Relaxed structures: I4/mmm In(110) on Im-3m Cs(100)

13 cells of In(110) on 4 of Cs(100), with [1-1-5] along [001]; the film is strained by +3.3% and +2.4% in the plane and −4.5% along its normal. The learned potential PET-MAD placed the film on the substrate, for up to three pairs of terminations. DFT then relaxed up to 6 Å on each side of the interface, with the rest of the substrate held and the rest of the film rigid, and the same atoms of each slab alone.

The interface (Cs16In65), relaxed in r2SCAN+rVV10:
81
Lattice="12.3211 0 0 0 12.3211 0 0 0 33.6" pbc="T T F"
Cs 3.081 3.079 7.121
Cs 9.242 3.079 7.121
Cs 3.081 9.239 7.121
Cs 9.242 9.239 7.121
Cs 0.001 6.155 10.198
Cs 6.162 6.155 10.198
Cs 0.001 12.316 10.198
Cs 6.162 12.316 10.198
Cs 3.562 3.617 13.609
Cs 9.846 9.874 13.62
Cs 2.777 9.039 14.044
Cs 8.71 2.821 14.102
Cs 0.789 0.92 14.741
Cs 6.851 7.242 15.375
Cs 11.783 6.431 15.999
Cs 6.246 11.345 16.017
In 12.305 10.067 16.591
In 5.828 3.802 16.688
In 3.441 5.867 16.66
In 10.094 12.242 16.827
In 3.803 1.631 17.036
In 10.924 2.888 17.198
In 1.492 3.677 17.334
In 8.635 4.829 17.547
In 9.436 9.282 17.63
In 2.551 11.287 17.566
In 4.169 8.586 17.706
In 7.829 1.722 17.807
In 5.874 6.132 19.018
In 12.098 11.572 19.234
In 3.815 3.895 19.361
In 2.202 6.765 19.439
In 12.088 8.507 19.372
In 6.767 8.998 19.433
In 1.769 1.486 19.484
In 9.389 6.857 19.633
In 8.417 11.546 19.592
In 5.367 0.748 19.653
In 11.996 4.581 19.788
In 10.299 1.758 19.885
In 7.337 3.586 20.089
In 3.516 10.176 20.143
In 3.035 0.253 21.988
In 7.774 1.201 21.988
In 0.191 2.149 21.988
In 4.93 3.096 21.988
In 9.669 4.044 21.988
In 2.087 4.992 21.988
In 6.826 5.94 21.988
In 11.565 6.888 21.988
In 3.982 7.835 21.988
In 8.721 8.783 21.988
In 1.139 9.731 21.988
In 5.878 10.679 21.988
In 10.617 11.626 21.988
In 5.405 0.722 24.218
In 10.144 1.669 24.218
In 2.562 2.617 24.218
In 7.301 3.565 24.218
In 12.04 4.513 24.218
In 4.457 5.461 24.218
In 9.196 6.408 24.218
In 1.614 7.356 24.218
In 6.353 8.304 24.218
In 11.092 9.252 24.218
In 3.51 10.2 24.218
In 8.248 11.147 24.218
In 0.666 12.095 24.218
In 3.036 0.252 26.45
In 7.775 1.2 26.45
In 0.193 2.147 26.45
In 4.931 3.095 26.45
In 9.67 4.043 26.45
In 2.088 4.991 26.45
In 6.827 5.938 26.45
In 11.566 6.886 26.45
In 3.984 7.834 26.45
In 8.723 8.782 26.45
In 1.14 9.73 26.45
In 5.879 10.677 26.45
In 10.618 11.625 26.45

The strained slab of I4/mmm In(110) alone (In65), relaxed in r2SCAN+rVV10:
65
Lattice="12.3211 0 0 0 12.3211 0 0 0 22.4" pbc="T T F"
In 2.977 0.193 6.75
In 7.716 1.14 6.75
In 0.134 2.088 6.75
In 4.873 3.036 6.75
In 9.612 3.984 6.75
In 2.03 4.932 6.75
In 6.768 5.879 6.75
In 11.507 6.827 6.75
In 3.925 7.775 6.75
In 8.664 8.723 6.75
In 1.082 9.671 6.75
In 5.821 10.618 6.75
In 10.559 11.566 6.75
In 5.347 0.667 9.014
In 10.086 1.614 9.014
In 2.503 2.562 9.014
In 7.242 3.51 9.014
In 11.981 4.458 9.014
In 4.399 5.405 9.014
In 9.138 6.353 9.014
In 1.556 7.301 9.014
In 6.295 8.249 9.014
In 11.033 9.197 9.014
In 3.451 10.144 9.014
In 8.19 11.092 9.014
In 0.608 12.04 9.014
In 2.977 0.192 11.203
In 7.716 1.14 11.203
In 0.134 2.088 11.203
In 4.873 3.036 11.203
In 9.612 3.983 11.203
In 2.03 4.931 11.203
In 6.769 5.879 11.203
In 11.507 6.827 11.203
In 3.925 7.774 11.203
In 8.664 8.722 11.203
In 1.082 9.67 11.203
In 5.821 10.618 11.203
In 10.56 11.566 11.203
In 5.348 0.661 13.434
In 10.087 1.609 13.434
In 2.505 2.556 13.434
In 7.244 3.504 13.434
In 11.982 4.452 13.434
In 4.4 5.4 13.434
In 9.139 6.348 13.434
In 1.557 7.295 13.434
In 6.296 8.243 13.434
In 11.035 9.191 13.434
In 3.452 10.139 13.434
In 8.191 11.086 13.434
In 0.609 12.034 13.434
In 2.979 0.191 15.665
In 7.718 1.139 15.665
In 0.135 2.087 15.665
In 4.874 3.034 15.665
In 9.613 3.982 15.665
In 2.031 4.93 15.665
In 6.77 5.878 15.665
In 11.509 6.825 15.665
In 3.926 7.773 15.665
In 8.665 8.721 15.665
In 1.083 9.669 15.665
In 5.822 10.617 15.665
In 10.561 11.564 15.665
